Relaxed point defects in NaGaGe2Se6 (Cc)

Each is one defect in a periodic cell, named by the atoms that it adds and removes. Nearby atoms may have rearranged, and its site needn't be the most stable one. Unless it was free, the lattice is the bulk crystal's, which may come from another functional.

Ga in place of one Na atom (Ga7Ge12Na5Se36, charge +1, atomic moments summing to 0.7 μB), loosely relaxed in r2SCAN+rVV10:
60
Lattice="10.868 -6.2864 -0.2567 10.868 6.2864 -0.2567 -3.8904 0 11.9963" pbc="T T T"
Se 12.358 2.98 0.113
Se 8.79 -3.15 0.208
Se 4.504 2.615 0.443
Na 17.974 0.758 0.535
Na 10.5 0.799 0.956
Ga 2.426 1.315 1.434
Se 12.765 -1.088 1.453
Se 5.589 -1.148 1.641
Se 9.325 5.157 1.568
Ge 12.743 3.151 2.412
Ge 9.055 -3.05 2.524
Se 14.887 2.171 2.693
Ge 5.296 3.068 2.669
Se 11.283 -4.048 2.778
Se 16.556 -0.909 2.788
Se 7.478 2.178 2.828
Ge 14.288 -0.115 2.994
Se 2.224 -0.778 3.189
Ge 7.005 -0.139 3.214
Se 9.327 -0.788 3.251
Ge -0.105 -0.102 3.391
Se 7.457 -4.19 3.811
Se 11.045 2.289 3.783
Se 3.701 2.274 4.172
Se 13.407 -0.643 5.111
Se 9.919 5.646 5.25
Se 6.098 -0.686 5.317
Ga 12.455 1.515 5.613
Ga 8.865 -4.793 5.695
Ga 5.236 1.482 5.875
Se 10.393 -2.97 6.102
Se 6.834 3.264 6.209
Se 3.174 -3.004 6.315
Na 15.922 -0.718 6.661
Na 8.635 -0.674 6.8
Na 1.512 -0.696 7.097
Se 10.953 1.153 7.477
Se 7.384 -5.158 7.568
Se 3.729 1.201 7.718
Ge 10.768 -3.164 8.408
Ge 7.169 3.112 8.524
Ge 3.484 -3.158 8.639
Se 12.92 -2.21 8.749
Se 9.344 4.078 8.801
Se 5.639 -2.166 8.906
Ge 12.382 0.086 9.027
Se 14.671 0.842 9.006
Se 7.45 0.837 9.187
Ge -2 0.092 9.344
Ge 5.144 0.137 9.272
Se 0.259 0.858 9.323
Se 9.026 -2.248 9.694
Se 5.516 4.141 9.837
Se 1.816 -2.225 9.995
Se 7.834 -5.604 11.191
Se 11.488 0.526 11.167
Se 4.178 0.73 11.335
Ga 10.332 -1.531 11.578
Ga 6.908 4.753 11.707
Ga 3.223 -1.433 11.804

Ge in place of one Se atom (Ga6Ge13Na6Se35, charge -2), loosely relaxed in r2SCAN+rVV10:
60
Lattice="10.868 -6.2864 -0.2567 10.868 6.2864 -0.2567 -3.8904 0 11.9963" pbc="T T T"
Na 11.218 1.219 -0.024
Se 8.745 -3.253 0.233
Se 4.75 2.742 0.354
Na 18.01 0.672 0.845
Na 3.11 0.256 0.959
Se 12.696 -1.083 1.363
Se 9.414 5.061 1.485
Se 5.711 -1.175 1.687
Ge 12.05 2.895 2.442
Ge 9.113 -3.045 2.534
Ge 5.319 3.075 2.604
Se 11.238 -4.119 2.782
Se 7.542 2.243 2.814
Se 14.468 2.161 2.806
Se 16.443 -0.901 2.926
Ge 14.149 -0.134 3.009
Se 9.452 -0.753 3.133
Ge 7.146 -0.071 3.213
Se 1.991 -1.097 3.425
Ge -0.161 -0.129 3.4
Se 7.387 -4.03 3.792
Se 3.737 2.03 3.964
Se 10.712 2.269 4.435
Se 13.292 -0.792 5.114
Se 9.687 5.702 5.226
Se 6.289 -0.599 5.347
Ga 8.762 -4.7 5.672
Ga 12.437 1.381 5.753
Ga 5.184 1.502 5.826
Se 10.37 -2.931 6.094
Se 14.196 3.018 6.094
Se 6.601 3.391 6.243
Na 15.771 -0.643 6.742
Na 8.868 -0.493 6.703
Na 1.469 -0.94 6.758
Se 7.242 -5.037 7.474
Se 3.622 1.033 7.609
Se 11.109 1.112 7.753
Ge 10.805 -3.156 8.394
Ge 7.154 3.202 8.552
Ge 3.569 -3.242 8.685
Se 13.003 -2.275 8.737
Se 5.7 -2.19 8.872
Se 7.364 0.828 9.008
Ge 9.447 4.014 9.022
Ge 12.533 -0.004 9.229
Ge 5.103 0.082 9.191
Se 14.8 0.799 9.186
Se 0.137 0.851 9.181
Ge -2.203 0.134 9.321
Se 9.152 -2.086 9.661
Se 1.925 -2.146 9.956
Se 5.416 4.005 9.972
Se 7.695 -5.281 11.07
Se 11.636 0.49 11.349
Se 4.362 0.677 11.349
Se 9.031 3.732 11.452
Ga 6.982 5.042 11.516
Ga 10.422 -1.582 11.641
Ga 3.321 -1.447 11.816

Ge in place of one Na atom (Ga6Ge13Na5Se36, charge +3), relaxed in r2SCAN+rVV10:
60
Lattice="10.868 -6.2864 -0.2567 10.868 6.2864 -0.2567 -3.8904 0 11.9963" pbc="T T T"
Ga 10.963 4.793 -0.238
Se 12.534 3.017 0.108
Se 8.464 -3.187 0.323
Se 4.693 2.667 0.322
Na 17.892 0.637 0.521
Na 10.597 0.719 0.672
Se 12.8 -1.164 1.505
Se 9.368 5.107 1.524
Ge 3.485 0.68 1.582
Se 5.417 -1.038 1.653
Ge 12.765 3.095 2.424
Ge 5.495 3.197 2.521
Ge 8.974 -3.093 2.607
Se 11.175 -4.049 2.725
Se 7.619 2.22 2.786
Se 14.908 2.167 2.769
Se 16.625 -0.84 2.851
Ge 14.309 -0.131 3.014
Se 9.311 -0.782 3.138
Ge 7.042 -0.039 3.239
Se 2.151 -0.827 3.369
Ge -0.213 -0.046 3.386
Se 3.788 2.146 3.791
Se 11.075 2.22 3.771
Se 7.428 -4.131 4.021
Se 13.453 -0.732 5.117
Se 9.853 5.608 5.239
Se 6.115 -0.681 5.291
Ga 12.475 1.421 5.621
Ga 8.932 -4.796 5.826
Ga 5.197 1.462 5.824
Se 10.54 -3.025 6.138
Se 14.087 3.174 6.056
Se 6.679 3.342 6.169
Na 15.927 -0.548 6.741
Na 8.671 -0.769 6.836
Na 1.464 -0.797 7.028
Se 10.955 1.086 7.468
Se 3.619 1.202 7.592
Se 7.509 -5.162 7.77
Ge 10.803 -3.179 8.457
Ge 7.13 3.157 8.488
Ge 3.435 -3.17 8.651
Se 9.363 3.981 8.745
Se 12.933 -2.221 8.936
Se 5.566 -2.139 8.94
Ge 12.355 0.085 9.082
Se 7.344 0.87 9.145
Se 14.633 0.861 9.089
Ge 5.04 0.168 9.177
Se 0.399 0.834 9.332
Ge -1.83 0.009 9.443
Se 8.991 -2.299 9.684
Se 5.647 4.335 9.878
Se 1.702 -2.26 9.97
Se 11.395 0.551 11.189
Se 4.095 0.778 11.26
Ga 10.259 -1.522 11.55
Ga 3.11 -1.357 11.695
Se -2.481 0.595 11.743

Ge in place of one Na atom (Ga6Ge13Na5Se36, charge +1), relaxed in r2SCAN+rVV10:
60
Lattice="10.868 -6.2864 -0.2567 10.868 6.2864 -0.2567 -3.8904 0 11.9963" pbc="T T T"
Se 12.396 3.047 0.108
Se 8.577 -3.227 0.233
Se 4.981 2.881 0.281
Na 17.866 0.672 0.613
Na 10.623 0.716 0.773
Se 12.864 -1.193 1.463
Ge 3.462 0.704 1.491
Se 9.284 5.098 1.539
Se 5.563 -1.087 1.657
Ge 12.703 3.141 2.419
Ge 9.027 -3.116 2.529
Ge 5.51 3.2 2.547
Se 11.195 -4.109 2.726
Se 14.858 2.177 2.681
Se 7.643 2.205 2.84
Se 16.616 -0.831 2.941
Ge 14.301 -0.12 3.003
Se 9.367 -0.83 3.136
Ge 7.091 -0.076 3.222
Ge -0.215 -0.106 3.383
Se 2.103 -0.871 3.458
Se 3.823 2.12 3.819
Se 11.038 2.18 3.75
Se 7.395 -4.109 3.874
Se 13.428 -0.694 5.11
Se 9.758 5.615 5.222
Se 6.168 -0.694 5.294
Ga 12.45 1.463 5.597
Ga 8.82 -4.79 5.726
Ga 5.205 1.444 5.795
Se 14.03 3.242 6.034
Se 10.415 -3.018 6.093
Se 6.705 3.295 6.174
Na 15.91 -0.642 6.701
Na 8.688 -0.713 6.839
Na 1.387 -0.759 7.032
Se 10.95 1.168 7.459
Se 7.353 -5.097 7.617
Se 3.648 1.162 7.595
Ge 10.763 -3.172 8.406
Ge 7.099 3.141 8.494
Ge 3.47 -3.169 8.611
Se 12.916 -2.183 8.676
Se 9.27 4.101 8.744
Se 5.615 -2.152 8.869
Ge 12.367 0.1 9.023
Se 14.66 0.849 9.01
Se 7.395 0.857 9.128
Ge 5.092 0.145 9.175
Se 0.239 0.846 9.31
Ge -2.053 0.122 9.403
Se 9.057 -2.232 9.719
Se 1.771 -2.212 9.927
Se 5.482 4.147 9.856
Se 11.452 0.598 11.136
Se 7.971 -5.613 11.29
Se 4.174 0.728 11.271
Ga 10.429 -1.532 11.568
Ga 3.174 -1.407 11.715
Ga 6.918 4.823 11.686

Ge in place of one Na atom (Ga6Ge13Na5Se36, charge +2, atomic moments summing to 0.7 μB), relaxed in r2SCAN+rVV10:
60
Lattice="10.868 -6.2864 -0.2567 10.868 6.2864 -0.2567 -3.8904 0 11.9963" pbc="T T T"
Se 12.478 3.06 0.093
Se 8.529 -3.199 0.256
Se 4.812 2.758 0.291
Na 17.883 0.663 0.562
Na 10.613 0.731 0.711
Se 12.829 -1.179 1.467
Se 9.321 5.096 1.524
Ge 3.456 0.688 1.553
Se 5.494 -1.061 1.651
Ge 12.729 3.116 2.41
Ge 9.006 -3.106 2.546
Ge 5.497 3.19 2.527
Se 11.188 -4.088 2.711
Se 14.879 2.169 2.705
Se 7.631 2.214 2.8
Se 16.615 -0.84 2.877
Ge 14.3 -0.127 2.996
Se 9.341 -0.808 3.119
Ge 7.068 -0.058 3.223
Se 2.116 -0.863 3.43
Ge -0.222 -0.081 3.38
Se 11.05 2.197 3.747
Se 3.803 2.136 3.807
Se 7.403 -4.118 3.914
Se 13.431 -0.706 5.103
Se 9.786 5.617 5.226
Se 6.152 -0.689 5.29
Ga 12.459 1.451 5.598
Ga 8.851 -4.786 5.756
Ga 5.2 1.448 5.8
Se 14.052 3.223 6.028
Se 10.456 -3.018 6.094
Se 6.686 3.316 6.165
Na 15.908 -0.601 6.705
Na 8.689 -0.717 6.829
Na 1.408 -0.771 7.027
Se 10.951 1.151 7.457
Se 3.635 1.176 7.586
Se 7.398 -5.115 7.669
Ge 10.775 -3.167 8.409
Ge 7.104 3.15 8.484
Ge 3.448 -3.165 8.616
Se 9.3 4.058 8.736
Se 12.923 -2.194 8.757
Se 5.588 -2.147 8.888
Ge 12.363 0.097 9.03
Se 14.649 0.861 9.032
Se 7.365 0.865 9.129
Ge 5.063 0.153 9.174
Se 0.297 0.85 9.314
Ge -1.971 0.083 9.399
Se 9.018 -2.254 9.681
Se 1.73 -2.233 9.935
Se 5.54 4.225 9.861
Se 11.433 0.562 11.149
Se 4.13 0.756 11.26
Se 8.15 -5.638 11.357
Ga 10.342 -1.535 11.544
Ga 3.135 -1.381 11.696
Ga 6.981 4.815 11.704

Ge in place of one Ga atom (Ga15Ge33Na16Se96, charge +1), relaxed in r2SCAN+rVV10:
160
Lattice="-11.1357 0 12.1675 3.3549 12.5727 11.8252 -3.3549 12.5727 -11.8252" pbc="T T T"
Se -3.001 14.75 -8.795
Ge -3.536 12.452 -8.455
Se -4.468 11.889 -6.364
Ga -1.785 7.769 -5.948
Ga -5.409 14.053 -5.884
Se -3.804 15.813 -5.453
Na -1.977 11.92 -4.869
Se -3.256 7.479 -4.058
Se -6.907 13.756 -4.019
Ge -3.476 15.679 -3.135
Ge -7.101 9.389 -3.049
Se -1.315 4.094 -2.897
Se -1.323 16.674 -2.884
Se -4.951 10.403 -2.8
Ge -1.844 6.381 -2.514
Ge -5.484 12.7 -2.456
Se -3.174 13.396 -2.489
Ge -1.844 18.975 -2.546
Se -10.415 13.399 -2.322
Se -1.488 10.363 -1.788
Se -5.139 16.653 -1.803
Se -8.759 10.375 -1.722
Se -2.739 6.949 -0.411
Se -6.404 13.254 -0.361
Se -2.753 19.53 -0.446
Ga -0.092 23.664 -0.053
Ga -3.722 4.791 0.042
Ge -0.057 11.101 -0.036
Ga -3.722 17.377 0.024
Ga -7.348 11.089 0.115
Se -2.139 3.02 0.468
Se -2.14 15.592 0.454
Se -5.764 9.316 0.554
Se -9.394 15.599 0.639
Na -0.241 6.978 1.119
Na -0.244 19.593 1.091
Na -7.505 7.006 1.247
Na -3.918 13.324 1.167
Na -11.119 13.28 1.355
Se -1.521 11.4 1.805
Se -1.6 23.969 1.801
Se -5.229 5.112 1.893
Se -5.215 17.686 1.891
Se -8.842 11.398 1.983
Ge -1.796 3.176 2.782
Ge -1.789 15.766 2.763
Ge -5.43 9.461 2.868
Ge -5.421 22.036 2.864
Se 0.387 14.792 2.995
Ge -9.048 15.75 2.951
Se -3.28 8.459 3.112
Ge -12.67 9.466 3.057
Se -3.266 21.041 3.101
Se -6.892 14.762 3.207
Se -10.515 8.483 3.314
Se -1.494 5.459 3.428
Ge -0.092 12.51 3.402
Se -1.482 18.041 3.412
Ge -3.799 6.157 3.46
Se -5.109 11.746 3.504
Ge -7.413 12.458 3.538
Ge -3.79 18.744 3.457
Se -8.726 5.472 3.602
Se -8.743 18.037 3.581
Se -12.366 11.749 3.7
Se 0.162 8.496 4.012
Se -3.466 2.21 4.109
Se -3.439 14.755 4.081
Se 0.157 21.064 4.052
Se -7.09 8.486 4.199
Se -7.079 21.051 4.193
Se -10.707 14.77 4.289
Se -1.064 11.904 5.449
Se -4.71 5.607 5.561
Se -8.323 11.895 5.64
Se -4.691 18.182 5.56
Se -11.959 18.195 5.724
Ga 1.573 7.774 5.87
Ga -2.046 14.064 5.943
Ga -5.669 7.766 6.029
Ga -5.664 20.337 6.029
Ga -9.285 14.049 6.11
Se -0.466 15.835 6.374
Se -7.702 3.257 6.543
Se -4.086 9.542 6.461
Se -4.078 22.114 6.46
Se -7.723 15.833 6.576
Se -11.383 9.599 6.673
Na -2.198 5.538 7.099
Na 1.434 11.859 7.056
Na -2.188 18.167 7.114
Na -5.808 11.84 7.168
Na -5.815 24.423 7.174
Na -9.428 5.549 7.272
Na -9.447 18.15 7.272
Se 0.067 7.447 7.719
Se -3.543 13.726 7.797
Se -7.175 7.458 7.889
Se -7.168 20.03 7.889
Se -10.789 13.725 7.985
Ge -0.12 15.678 8.691
Ge -3.743 9.393 8.775
Ge -7.37 3.107 8.859
Ge -7.388 15.685 8.892
Ge -10.974 9.37 8.959
Se -1.587 10.388 9.025
Ge -10.984 21.964 8.952
Se -5.221 4.113 9.112
Se -5.234 16.674 9.136
Se -8.827 10.364 9.247
Se -8.835 22.964 9.2
Se 0.191 13.399 9.335
Se -3.439 7.112 9.419
Ge -2.112 12.685 9.371
Se -3.443 19.681 9.432
Ge -5.745 6.411 9.453
Ge -9.327 12.673 9.495
Se -7.043 13.392 9.511
Ge -5.75 18.979 9.461
Se -10.671 7.106 9.61
Se -10.674 19.681 9.59
Se 1.846 10.363 9.943
Se -1.775 16.663 10.022
Se -5.403 10.374 10.106
Se -9.034 4.086 10.19
Se -9.063 16.599 10.255
Se -3.024 13.249 11.468
Se -10.273 0.678 11.642
Se -6.657 6.968 11.556
Se -10.264 13.236 11.633
Se -6.683 19.537 11.55
Ga -3.984 11.09 11.94
Ga -7.615 4.805 12.018
Ga -7.616 17.376 12.045
Se -2.409 9.313 12.375
Se -6.008 15.624 12.472
Se -9.6 9.376 12.561
Se -9.644 21.889 12.566
Na -0.519 13.287 13.025
Na -4.128 6.999 13.079
Na -7.681 13.318 13.176
Se -5.483 11.4 13.802
Se -9.119 5.11 13.881
Se -9.108 17.708 13.912
Ge -5.675 15.762 14.787
Ge -9.288 9.493 14.923
Se -3.53 14.752 15.03
Se -7.158 8.46 15.08
Se -1.758 11.744 15.338
Ge -7.693 6.158 15.448
Ge -4.059 12.453 15.373
Se -8.94 11.781 15.501
Ge -7.672 18.754 15.474
Se -7.342 14.78 16.109
Se -4.978 11.891 17.468
Se -8.58 18.201 17.58
Ga -5.93 14.051 17.946
Se -7.994 9.559 18.463
Se -7.435 13.747 19.804
Ge -6.008 12.691 21.367

Ga in place of one Ge atom (Ga17Ge31Na16Se96, charge -1), relaxed in r2SCAN+rVV10:
160
Lattice="-11.1357 0 12.1675 3.3549 12.5727 11.8252 -3.3549 12.5727 -11.8252" pbc="T T T"
Se -3.021 14.757 -8.765
Ga -3.567 12.418 -8.446
Se -4.477 11.849 -6.318
Ga -1.775 7.771 -5.979
Ga -5.393 13.982 -5.893
Se -3.826 15.806 -5.451
Na -1.962 11.903 -4.911
Na -9.168 11.88 -4.622
Se -3.274 7.463 -4.112
Se -6.911 13.757 -4.008
Ge -3.496 15.675 -3.138
Ge -7.119 9.403 -3.029
Se -1.328 4.108 -2.885
Se -1.336 16.668 -2.878
Se -4.965 10.384 -2.772
Ge -1.857 6.406 -2.541
Ge -5.488 12.69 -2.459
Se -3.181 13.397 -2.482
Ge -1.856 18.967 -2.544
Se -10.433 13.398 -2.315
Se -1.522 10.384 -1.891
Se -5.146 16.662 -1.792
Se -8.784 10.37 -1.694
Se -2.768 6.96 -0.441
Se -6.393 13.247 -0.351
Se -2.753 19.537 -0.44
Ga -0.106 11.083 -0.055
Ga -3.731 4.8 0.04
Ga -3.724 17.381 0.03
Ga -0.168 23.646 -0.021
Ga -7.363 11.098 0.132
Se -2.157 3.037 0.488
Se -2.157 15.592 0.473
Se -5.786 9.315 0.564
Se -9.439 15.563 0.651
Na -0.269 6.985 1.119
Na -0.247 19.6 1.118
Na -3.878 13.281 1.161
Na -7.52 7.019 1.294
Na -11.205 13.268 1.423
Se -1.605 11.399 1.81
Se -1.673 23.95 1.779
Se -5.248 5.132 1.886
Se -5.216 17.692 1.901
Se -8.863 11.4 1.997
Ge -1.779 3.148 2.812
Ge -1.811 15.746 2.785
Ge -5.439 9.465 2.876
Ge -5.41 22.038 2.866
Ge -12.655 9.511 3.036
Se 0.345 14.752 3.027
Ge -9.063 15.744 2.957
Se -3.289 8.466 3.122
Se -3.257 21.044 3.106
Se -6.906 14.756 3.196
Se -10.518 8.456 3.265
Se -1.512 5.454 3.43
Ge -0.175 12.453 3.371
Se -1.495 18.025 3.427
Ge -3.805 6.16 3.454
Se -5.124 11.752 3.505
Ge -7.429 12.455 3.549
Ge -3.794 18.751 3.469
Se -8.746 5.451 3.595
Se -8.735 18.029 3.587
Se -12.337 11.735 3.706
Se 0.163 8.475 4.016
Se 0.183 21.031 4.001
Se -3.478 2.215 4.139
Se -3.466 14.755 4.115
Se -7.105 8.496 4.209
Se -7.071 21.049 4.193
Se -10.722 14.778 4.297
Se -1.071 11.897 5.477
Se -4.722 5.611 5.556
Se -4.695 18.185 5.572
Se -8.327 11.897 5.655
Se -11.947 18.181 5.716
Ga 1.573 7.758 5.855
Ga -5.678 7.767 6.028
Ga -2.046 14.051 5.95
Ga -5.667 20.341 6.04
Ga -9.299 14.05 6.117
Se -0.48 15.84 6.381
Se -7.727 3.26 6.547
Se -4.108 9.557 6.465
Se -4.104 22.129 6.478
Se -11.346 9.566 6.625
Se -7.725 15.838 6.55
Na 1.434 11.838 7.025
Na -2.197 5.537 7.076
Na -2.192 18.161 7.114
Na -5.823 11.86 7.192
Na -9.442 5.572 7.278
Na -9.455 18.139 7.271
Se 0.069 7.438 7.711
Se -3.544 13.732 7.812
Se -7.171 7.456 7.898
Se -7.18 20.017 7.89
Se -10.797 13.734 7.98
Ge -0.126 15.682 8.695
Ge -3.75 9.397 8.777
Ge -7.377 3.104 8.861
Ge -11.005 9.404 8.937
Ge -7.377 15.681 8.862
Ge -10.995 21.964 8.936
Se -1.592 10.385 9.028
Se -5.219 4.097 9.111
Se -5.223 16.673 9.117
Se -8.843 10.385 9.193
Se -8.844 22.963 9.184
Se 0.191 13.4 9.329
Se -3.434 7.112 9.399
Ge -2.109 12.684 9.375
Se -3.451 19.689 9.425
Ge -5.737 6.397 9.454
Ge -9.366 12.681 9.54
Se -7.064 13.399 9.499
Ge -5.75 18.971 9.459
Se -10.691 7.124 9.585
Se -10.689 19.678 9.572
Se 1.83 10.368 9.904
Se -1.789 16.663 10.019
Se -5.407 10.376 10.114
Se -9.031 4.1 10.189
Se -9.036 16.656 10.197
Se -3.002 13.237 11.484
Se -10.309 0.655 11.647
Se -6.63 6.952 11.561
Se -10.265 13.237 11.646
Se -6.66 19.523 11.56
Ga -3.987 11.088 11.948
Ga -7.618 4.804 12.029
Ga -7.622 17.366 12.035
Se -2.425 9.298 12.382
Se -6.042 15.585 12.463
Se -9.684 21.889 12.549
Se -9.675 9.297 12.552
Na -0.467 13.276 13.011
Na -4.136 6.996 13.116
Na -7.762 13.288 13.192
Se -5.488 11.41 13.808
Se -9.113 5.129 13.888
Se -9.124 17.669 13.895
Ge -5.691 15.744 14.776
Ge -9.311 9.461 14.86
Se -3.535 14.757 15.017
Se -7.152 8.478 15.1
Se -1.747 11.749 15.324
Ge -7.68 6.178 15.444
Ge -4.049 12.456 15.369
Ge -7.694 18.741 15.448
Se -9.007 11.746 15.496
Se -7.352 14.757 16.102
Se -4.958 11.893 17.47
Se -8.584 18.183 17.557
Ga -5.942 14.043 17.941
Se -7.982 9.535 18.444
Se -7.442 13.733 19.798
Ge -6.03 12.681 21.384

One Na vacancy (Ga16Ge32Na15Se96, charge -1), relaxed in r2SCAN+rVV10:
159
Lattice="-11.1357 0 12.1675 3.3549 12.5727 11.8252 -3.3549 12.5727 -11.8252" pbc="T T T"
Se -3.012 14.769 -8.807
Ge -3.495 12.456 -8.468
Se -4.422 11.898 -6.364
Ga -1.782 7.778 -5.971
Ga -5.399 14.039 -5.885
Se -3.826 15.83 -5.451
Na -1.918 11.883 -4.85
Se -3.278 7.458 -4.102
Se -6.896 13.734 -4.018
Ge -3.484 15.678 -3.138
Ge -7.117 9.404 -3.032
Se -1.326 4.102 -2.885
Se -1.333 16.677 -2.884
Se -4.957 10.387 -2.798
Ge -1.854 6.4 -2.539
Se -3.167 13.396 -2.503
Ge -1.852 18.979 -2.543
Ge -5.473 12.684 -2.445
Se -10.4 13.406 -2.353
Se -1.517 10.384 -1.885
Se -5.142 16.659 -1.802
Se -8.773 10.382 -1.705
Se -2.755 6.955 -0.432
Se -6.383 13.243 -0.35
Se -2.762 19.53 -0.439
Ga -0.076 23.694 -0.055
Ga -3.727 4.8 0.042
Ga -0.101 11.089 -0.047
Ga -3.727 17.375 0.031
Ga -7.391 11.106 0.16
Se -2.162 3.016 0.475
Se -2.159 15.584 0.467
Se -5.795 9.321 0.558
Se -9.38 15.586 0.606
Na -0.246 6.98 1.111
Na -0.275 19.579 1.129
Na -3.903 13.284 1.209
Na -7.512 7.021 1.288
Se -1.606 11.406 1.812
Se -1.594 23.99 1.806
Se -5.238 5.126 1.893
Se -5.221 17.681 1.9
Se -8.906 11.48 1.972
Ge -1.809 3.167 2.791
Ge -1.81 15.743 2.779
Ge -5.434 9.465 2.867
Ge -9.125 15.677 2.912
Ge -5.436 22.024 2.865
Ge -12.673 9.499 3.019
Se 0.346 14.752 3.023
Se -3.28 8.466 3.099
Se -3.275 21.043 3.105
Se -6.945 14.741 3.205
Se -10.52 8.477 3.259
Se -1.508 5.458 3.421
Ge -0.175 12.453 3.376
Se -1.495 18.025 3.423
Ge -3.805 6.171 3.459
Se -5.131 11.738 3.516
Ge -7.448 12.436 3.535
Ge -3.796 18.743 3.458
Se -8.748 5.462 3.589
Se -12.341 11.777 3.6
Se -8.775 17.972 3.592
Se 0.15 8.485 4.027
Se 0.168 21.063 4.022
Se -3.476 2.202 4.125
Se -3.468 14.762 4.113
Se -7.093 8.479 4.198
Se -7.089 21.034 4.196
Se -10.75 14.759 4.329
Se -1.07 11.896 5.484
Se -4.702 5.61 5.564
Se -4.692 18.186 5.566
Se -8.331 11.904 5.657
Se -11.977 18.177 5.732
Ga 1.57 7.764 5.859
Ga -2.051 14.049 5.947
Ga -5.675 7.765 6.027
Ga -5.673 20.336 6.036
Ga -9.301 14.065 6.111
Se -0.486 15.84 6.383
Se -7.734 3.268 6.532
Se -4.102 9.552 6.462
Se -4.108 22.123 6.475
Se -11.344 9.563 6.632
Se -7.705 15.835 6.557
Na 1.438 11.863 7.041
Na -2.194 5.559 7.093
Na -2.195 18.157 7.116
Na -5.833 11.861 7.172
Na -9.45 18.133 7.237
Na -5.831 24.435 7.189
Na -9.436 5.567 7.271
Se 0.066 7.449 7.721
Se -3.549 13.731 7.81
Se -7.175 7.464 7.885
Se -7.177 20.019 7.893
Se -10.788 13.756 7.998
Ge -0.126 15.682 8.695
Ge -7.373 3.101 8.846
Ge -3.748 9.394 8.772
Ge -11 9.399 8.945
Ge -7.376 15.683 8.866
Se -1.59 10.386 9.021
Ge -10.997 21.98 8.953
Se -5.221 4.112 9.09
Se -5.22 16.677 9.125
Se -8.845 10.39 9.204
Se -8.846 22.968 9.196
Se 0.182 13.4 9.337
Se -3.441 7.113 9.407
Ge -2.117 12.682 9.373
Se -3.449 19.689 9.424
Ge -5.751 6.403 9.451
Ge -9.363 12.692 9.547
Se -7.061 13.401 9.509
Ge -5.749 18.974 9.462
Se -10.689 7.116 9.586
Se -10.689 19.685 9.57
Se 1.839 10.378 9.946
Se -1.784 16.666 10.025
Se -5.404 10.384 10.101
Se -9.017 4.107 10.171
Se -9.037 16.667 10.195
Se -6.662 6.953 11.546
Se -3.016 13.232 11.481
Se -6.656 19.536 11.562
Se -10.184 0.66 11.705
Se -10.266 13.244 11.655
Ga -3.997 11.08 11.947
Ga -7.596 4.768 12.032
Ga -7.627 17.382 12.031
Se -2.445 9.279 12.381
Se -6.054 15.598 12.468
Se -9.72 21.835 12.549
Se -9.669 9.3 12.554
Na -0.509 13.276 13.032
Na -4.178 6.948 13.12
Na -7.765 13.287 13.198
Se -5.501 11.4 13.803
Se -9.117 5.11 13.882
Se -9.125 17.691 13.893
Ge -5.705 15.752 14.781
Ge -9.316 9.451 14.867
Se -3.549 14.755 15.006
Se -7.169 8.452 15.113
Se -1.776 11.737 15.323
Ge -4.076 12.459 15.367
Ge -7.694 18.76 15.446
Ge -7.694 6.145 15.454
Se -9.011 11.74 15.5
Se -7.357 14.76 16.111
Se -4.976 11.897 17.468
Se -8.584 18.198 17.555
Ga -5.949 14.05 17.963
Se -8 9.55 18.462
Se -7.428 13.733 19.832
Ge -5.989 12.698 21.426
